Relaxed point defects in ZnGeO3 (R-3)

Each is one defect in a periodic cell, named by the atoms that it adds and removes. Nearby atoms may have rearranged, and its site needn't be the most stable one. Unless it was free, the lattice is the bulk crystal's, which may come from another functional.

Li in place of one Zn atom (Ge16LiO48Zn15, charge +1), loosely relaxed in r2SCAN:
80
Lattice="-4.9664 -8.602 0 -9.9327 0 0 -4.9664 -2.8673 -9.2344" pbc="T T T"
Zn -12.44 -4.289 -8.77
Zn -7.507 -4.346 -8.841
Zn -9.945 -8.575 -8.743
Zn -14.915 -8.528 -8.74
O -6.709 -2.659 -8.091
O -13.982 -10.123 -8.027
O -16.756 -8.614 -7.962
O -11.794 -8.626 -8.003
O -14.039 -6.907 -7.996
O -9.077 -6.925 -7.997
O -11.437 -5.813 -8.004
O -6.459 -5.798 -8.012
O -9.317 -4.308 -8.013
O -14.234 -4.259 -7.935
O -11.658 -2.652 -7.882
O -8.982 -10.149 -7.802
Ge -12.412 -7.112 -7.08
Ge -7.451 -7.075 -7.065
Ge -9.97 -2.832 -7.062
Ge -5.165 -2.833 -7.125
Ge -12.497 -9.966 -6.823
Ge -14.881 -5.671 -6.783
Ge -9.942 -5.68 -6.784
Ge -17.357 -9.896 -6.7
O -10.884 -10.204 -5.933
O -15.725 -10.145 -5.855
O -13.091 -8.472 -5.867
O -15.869 -6.972 -5.877
O -10.907 -7.02 -5.874
O -13.256 -5.849 -5.876
O -8.305 -5.823 -5.883
O -10.622 -4.196 -5.857
O -5.597 -4.168 -5.871
O -8.447 -2.714 -5.891
O -8.115 -8.402 -5.833
O -3.356 -2.428 -5.315
Zn -9.986 -8.633 -5.144
Zn -14.91 -8.516 -5.068
Zn -7.416 -4.236 -5.061
Zn -12.409 -4.325 -4.936
Zn -12.385 -7.22 -4.167
Li -5.074 -3.13 -4.165
Zn -9.832 -2.887 -4.186
Zn -7.472 -7.182 -4.135
O -3.77 -1.653 -4.066
O -11.356 -8.816 -3.402
O -6.427 -8.755 -3.414
O -14.202 -7.269 -3.358
O -9.316 -7.291 -3.362
O -6.575 -5.603 -3.359
O -8.946 -4.467 -3.358
O -6.794 -3.008 -3.362
O -9.031 -1.268 -3.362
O -11.554 -5.635 -3.319
O -3.948 -4.478 -3.329
O -11.597 -3.067 -3.318
Ge -2.374 -1.548 -2.576
Ge -7.423 -1.524 -2.466
Ge -4.945 -5.768 -2.445
Ge -9.923 -5.74 -2.439
Ge -14.858 -8.632 -2.167
Ge -7.43 -4.344 -2.163
Ge -10.054 -8.513 -2.085
Ge -12.42 -4.375 -2.121
O -8.359 -8.906 -1.526
O -3.142 -2.807 -1.316
O -5.905 -1.351 -1.273
O -10.905 -1.333 -1.262
O -13.225 -8.824 -1.241
O -5.603 -7.155 -1.241
O -10.627 -7.087 -1.176
O -13.404 -5.656 -1.164
O -8.418 -5.674 -1.248
O -10.786 -4.534 -1.198
O -5.818 -4.541 -1.226
O -8.09 -2.838 -1.224
Zn -7.456 -7.242 -0.537
Zn -9.932 -2.886 -0.499
Zn -4.969 -2.914 -0.48
Zn -12.458 -7.192 -0.376

Li in place of one Zn atom (Ge16LiO48Zn15, charge +3), loosely relaxed in r2SCAN:
80
Lattice="-4.9664 -8.602 0 -9.9327 0 0 -4.9664 -2.8673 -9.2344" pbc="T T T"
Zn -14.789 -8.586 -8.789
Zn -7.449 -4.3 -8.821
Zn -12.376 -4.319 -8.745
Zn -9.924 -8.557 -8.639
O -16.659 -8.583 -8.092
O -13.899 -10.151 -7.974
O -11.74 -8.675 -7.979
O -13.951 -6.974 -7.986
O -8.991 -6.974 -7.993
O -11.383 -5.853 -7.958
O -9.236 -4.375 -7.989
O -6.586 -2.703 -7.988
O -8.849 -10.149 -7.94
O -6.403 -5.783 -7.947
O -14.22 -4.343 -7.918
O -11.533 -2.702 -7.924
Ge -4.968 -2.803 -7.171
Ge -7.372 -7.109 -7.064
Ge -9.862 -2.887 -7.056
Ge -12.336 -7.179 -7.035
Ge -17.187 -9.886 -6.92
Ge -12.391 -10.022 -6.767
Ge -14.795 -5.81 -6.8
Ge -9.852 -5.744 -6.787
O -10.72 -10.208 -5.931
O -8.015 -8.551 -5.908
O -15.802 -7.072 -5.877
O -10.832 -7.048 -5.854
O -8.376 -2.727 -5.852
O -15.738 -10.236 -5.843
O -13.025 -8.533 -5.835
O -13.225 -5.95 -5.818
O -8.23 -5.922 -5.843
O -10.447 -4.241 -5.837
O -5.595 -4.283 -5.723
O -13.569 -3.135 -5.659
Zn -9.832 -8.579 -5.098
Zn -12.161 -4.473 -5.068
Zn -14.864 -8.618 -5.049
Zn -7.555 -4.269 -4.939
O -4.626 -3.777 -4.791
Zn -12.44 -7.252 -4.107
Zn -7.437 -7.183 -4.148
Zn -9.953 -2.863 -4.112
Li -5.495 -2.204 -4.126
O -11.464 -8.794 -3.372
O -6.492 -8.741 -3.358
O -9.287 -7.252 -3.392
O -11.62 -5.542 -3.351
O -11.855 -3.009 -3.39
O -4.135 -1.216 -3.395
O -14.287 -7.236 -3.32
O -6.582 -5.566 -3.334
O -8.996 -4.432 -3.337
O -6.896 -2.973 -3.311
O -9.107 -1.263 -3.346
Ge -9.912 -5.788 -2.464
Ge -2.559 -1.443 -2.496
Ge -7.486 -1.465 -2.398
Ge -5.125 -5.906 -2.287
Ge -9.949 -8.638 -2.173
Ge -14.945 -8.683 -2.142
Ge -7.48 -4.289 -2.108
Ge -12.266 -4.272 -2.048
O -13.43 -5.55 -1.415
O -10.607 -7.118 -1.278
O -3.191 -2.846 -1.294
O -10.963 -1.391 -1.259
O -13.317 -8.806 -1.215
O -8.333 -8.828 -1.235
O -8.416 -5.659 -1.241
O -10.712 -4.509 -1.2
O -5.826 -4.521 -1.222
O -8.113 -2.807 -1.159
O -5.968 -1.32 -1.215
O -5.627 -7.207 -1.115
Zn -12.433 -7.174 -0.593
Zn -4.992 -2.863 -0.461
Zn -7.505 -7.227 -0.437
Zn -9.921 -2.843 -0.424

Li in place of one Zn atom (Ge16LiO48Zn15, charge +2, atomic moments summing to 0.9 μB), loosely relaxed in r2SCAN:
80
Lattice="-4.9664 -8.602 0 -9.9327 0 0 -4.9664 -2.8673 -9.2344" pbc="T T T"
Zn -14.86 -8.587 -8.751
Zn -7.462 -4.314 -8.778
Zn -12.397 -4.306 -8.749
Zn -9.96 -8.628 -8.586
O -16.735 -8.643 -8.063
O -13.929 -10.142 -7.966
O -11.786 -8.67 -7.954
O -14.025 -6.979 -7.961
O -9.061 -7.001 -7.998
O -11.433 -5.857 -7.955
O -6.467 -5.861 -8.007
O -14.248 -4.37 -7.984
O -9.273 -4.384 -7.994
O -11.543 -2.682 -7.974
O -6.642 -2.681 -7.995
O -8.929 -10.204 -7.941
Ge -7.435 -7.151 -7.074
Ge -9.907 -2.882 -7.075
Ge -5.058 -2.897 -7.105
Ge -12.407 -7.17 -7.033
Ge -17.294 -9.966 -6.866
Ge -14.898 -5.755 -6.774
Ge -9.896 -5.757 -6.791
Ge -12.425 -10.026 -6.742
O -15.765 -10.234 -5.86
O -10.767 -10.226 -5.89
O -8.078 -8.569 -5.895
O -15.871 -7.081 -5.875
O -8.279 -5.935 -5.86
O -5.644 -4.264 -5.897
O -10.493 -4.244 -5.855
O -13.36 -2.899 -5.94
O -13.066 -8.538 -5.817
O -10.89 -7.041 -5.832
O -13.29 -5.965 -5.821
O -8.425 -2.743 -5.846
Zn -14.913 -8.618 -5.063
Zn -9.902 -8.606 -5.06
Zn -7.428 -4.278 -5.054
Zn -12.123 -4.655 -5.023
O -3.741 -3.401 -4.692
Zn -7.448 -7.169 -4.171
Zn -9.899 -2.868 -4.154
Li -5.315 -2.461 -4.175
Zn -12.469 -7.268 -4.091
O -11.452 -8.753 -3.356
O -9.275 -7.249 -3.376
O -6.563 -5.559 -3.356
O -8.976 -4.442 -3.357
O -9.092 -1.253 -3.352
O -4.124 -1.206 -3.37
O -6.486 -8.721 -3.344
O -14.297 -7.225 -3.318
O -11.59 -5.535 -3.32
O -11.755 -2.954 -3.323
O -6.861 -2.957 -3.344
Ge -2.536 -1.418 -2.459
Ge -9.875 -5.783 -2.441
Ge -7.457 -1.46 -2.422
Ge -5.123 -5.894 -2.28
Ge -9.941 -8.629 -2.155
Ge -7.467 -4.282 -2.154
Ge -14.923 -8.679 -2.135
Ge -12.241 -4.253 -2.028
O -13.423 -5.532 -1.437
O -10.593 -7.106 -1.256
O -3.187 -2.839 -1.285
O -13.292 -8.795 -1.231
O -8.329 -8.82 -1.208
O -8.388 -5.645 -1.247
O -10.695 -4.512 -1.171
O -5.835 -4.517 -1.232
O -8.105 -2.807 -1.2
O -10.949 -1.364 -1.229
O -5.958 -1.324 -1.217
O -5.632 -7.195 -1.121
Zn -12.428 -7.171 -0.526
Zn -4.998 -2.881 -0.452
Zn -7.513 -7.209 -0.404
Zn -9.891 -2.827 -0.393

Li in place of one Zn atom (Ge38LiO114Zn37, charge -1), relaxed in r2SCAN:
190
Lattice="7.4495 10.0356 4.6172 12.4159 -1.4337 -4.6172 -4.9664 11.4693 -4.6172" pbc="T T T"
O 8.103 8.538 -7.995
O 5.826 10.219 -7.994
O 8.419 11.35 -7.995
Ge 7.45 10.035 -7.028
Ge 7.451 7.173 -6.792
Ge 4.969 11.465 -6.791
Ge 9.927 11.468 -6.791
O 9.278 4.364 -5.866
O 11.441 5.847 -5.858
O 6.481 5.85 -5.872
O 4.129 7.006 -5.861
O 9.077 6.979 -5.868
O 6.806 8.65 -5.885
O 1.827 8.672 -5.858
O 11.733 8.674 -5.861
O 3.989 10.153 -5.867
O 8.97 10.171 -5.884
O 1.623 11.287 -5.865
O 6.571 11.285 -5.884
O 11.558 11.289 -5.871
O 4.309 12.967 -5.871
O 9.281 12.974 -5.868
O 6.486 14.426 -5.861
O 11.446 14.455 -5.866
O 9.08 15.586 -5.858
Zn 7.449 4.303 -5.083
Zn 12.417 4.297 -5.071
Zn -0.004 8.603 -5.071
Zn 2.486 12.902 -5.083
Zn 12.414 12.9 -5.083
Zn 9.936 17.206 -5.071
Zn 5.031 8.648 -5.046
Zn 9.858 8.633 -5.046
Zn 7.458 12.823 -5.046
Zn 4.964 5.745 -4.156
Zn 9.935 5.742 -4.152
Zn 2.489 10.03 -4.152
Zn 12.408 10.029 -4.156
Zn 4.976 14.333 -4.156
Zn 9.925 14.334 -4.152
Zn 12.414 1.427 -4.141
Zn -2.489 10.04 -4.142
Li 7.45 10.04 -4.135
Zn 12.423 18.64 -4.142
O 8.417 -0.119 -3.374
O 10.576 1.368 -3.387
O 8.307 3.054 -3.37
O 13.273 3.051 -3.37
O 5.938 4.186 -3.374
O 10.906 4.184 -3.363
O 3.134 5.668 -3.368
O 8.104 5.667 -3.374
O 13.071 5.66 -3.36
O 5.821 7.347 -3.365
O 10.798 7.345 -3.363
O 0.85 7.355 -3.36
O -1.511 8.485 -3.37
O 3.445 8.481 -3.362
O 8.438 8.491 -3.356
O 13.39 8.481 -3.368
O 0.654 9.967 -3.363
O 5.618 9.952 -3.356
O 10.592 9.969 -3.365
O -1.619 11.662 -3.387
O 3.339 11.653 -3.374
O 8.293 11.664 -3.355
O 13.271 11.651 -3.374
O 0.974 12.783 -3.369
O 5.936 12.79 -3.365
O 10.906 12.787 -3.373
O -1.829 14.274 -3.374
O 3.139 14.269 -3.374
O 8.106 14.28 -3.362
O 13.066 14.269 -3.37
O 5.825 15.957 -3.368
O 10.788 15.955 -3.363
O 15.759 15.95 -3.375
O 8.428 17.091 -3.36
O 13.392 17.076 -3.387
O 10.587 18.571 -3.37
Ge 4.966 2.87 -2.453
Ge 7.462 7.19 -2.469
Ge 4.979 11.448 -2.468
Ge 9.908 11.469 -2.468
Ge 14.896 11.467 -2.453
Ge 2.486 15.769 -2.453
Ge 9.937 2.861 -2.448
Ge 14.898 2.867 -2.449
Ge -2.483 7.169 -2.449
Ge 2.479 7.171 -2.446
Ge 12.415 7.164 -2.446
Ge -0.007 11.468 -2.449
Ge 7.453 15.772 -2.446
Ge 12.418 15.776 -2.449
Ge 9.933 20.07 -2.449
Ge 4.964 0.002 -2.167
Ge 2.484 4.301 -2.165
Ge 7.45 4.306 -2.169
Ge 12.416 4.287 -2.153
Ge -0.012 8.609 -2.153
Ge 4.971 8.616 -2.169
Ge 9.918 8.599 -2.169
Ge 14.899 8.602 -2.165
Ge 2.487 12.9 -2.169
Ge 7.459 12.891 -2.169
Ge 12.411 12.9 -2.169
Ge 17.382 12.899 -2.167
Ge 0.003 17.205 -2.168
Ge 4.966 17.203 -2.165
Ge 9.945 17.211 -2.153
O 6.477 2.985 -1.25
O 6.799 5.805 -1.256
O 11.438 11.587 -1.255
O 4.111 12.714 -1.256
O 14.041 12.718 -1.25
O 1.83 14.403 -1.25
O 4.313 1.504 -1.248
O 1.51 2.986 -1.245
O -0.858 4.115 -1.245
O 4.112 4.12 -1.247
O 9.078 4.112 -1.248
O 1.83 5.801 -1.242
O 11.769 5.793 -1.237
O 16.73 5.801 -1.245
O 3.991 7.292 -1.245
O 8.96 7.278 -1.23
O 13.926 7.286 -1.242
O 1.615 8.416 -1.236
O 6.591 8.406 -1.235
O 11.554 8.412 -1.245
O 16.524 8.416 -1.245
O 4.306 10.106 -1.23
O 9.289 10.107 -1.235
O 14.241 10.102 -1.247
O 1.506 11.587 -1.247
O 6.468 11.593 -1.235
O 16.406 11.585 -1.248
O 9.082 12.722 -1.23
O 6.803 14.402 -1.245
O 11.764 14.407 -1.248
O 3.995 15.883 -1.247
O 8.964 15.897 -1.237
O 1.629 17.017 -1.248
O 6.592 17.019 -1.242
O 4.314 18.703 -1.245
O 6.476 20.19 -1.245
Zn 2.48 1.432 -0.459
Zn 4.971 5.743 -0.472
Zn 9.935 5.731 -0.465
Zn 2.479 10.035 -0.464
Zn 7.449 10.035 -0.497
Zn 12.405 10.035 -0.473
Zn 17.384 10.032 -0.459
Zn 4.972 14.327 -0.472
Zn 9.934 14.34 -0.464
Zn 2.484 18.64 -0.46
Zn 7.45 7.17 0.449
Zn 4.968 11.468 0.45
Zn 9.931 11.469 0.45
Zn 4.968 2.864 0.463
Zn 2.484 7.167 0.469
Zn 12.417 7.169 0.469
Zn 14.9 11.472 0.463
Zn 2.479 15.769 0.463
Zn 7.448 15.77 0.47
O 5.825 4.484 1.244
O 3.458 5.616 1.249
O 8.422 5.617 1.248
O 5.62 7.1 1.246
O 8.308 8.786 1.245
O 13.273 8.789 1.248
O 5.938 9.916 1.245
O 10.906 9.919 1.246
O 3.137 11.402 1.248
O 8.102 11.404 1.245
O 13.069 11.404 1.245
O 5.822 13.087 1.246
O 10.789 13.087 1.247
O 3.454 14.218 1.245
O 5.617 15.702 1.249
O 10.588 7.102 1.252
O 3.34 8.784 1.252
O 8.42 14.22 1.253
Ge 4.969 8.602 2.168
Ge 9.931 8.603 2.168
Ge 7.448 12.901 2.169
Ge 7.449 10.035 2.442
O 6.478 8.719 3.367
O 9.074 9.851 3.367
O 6.796 11.534 3.368
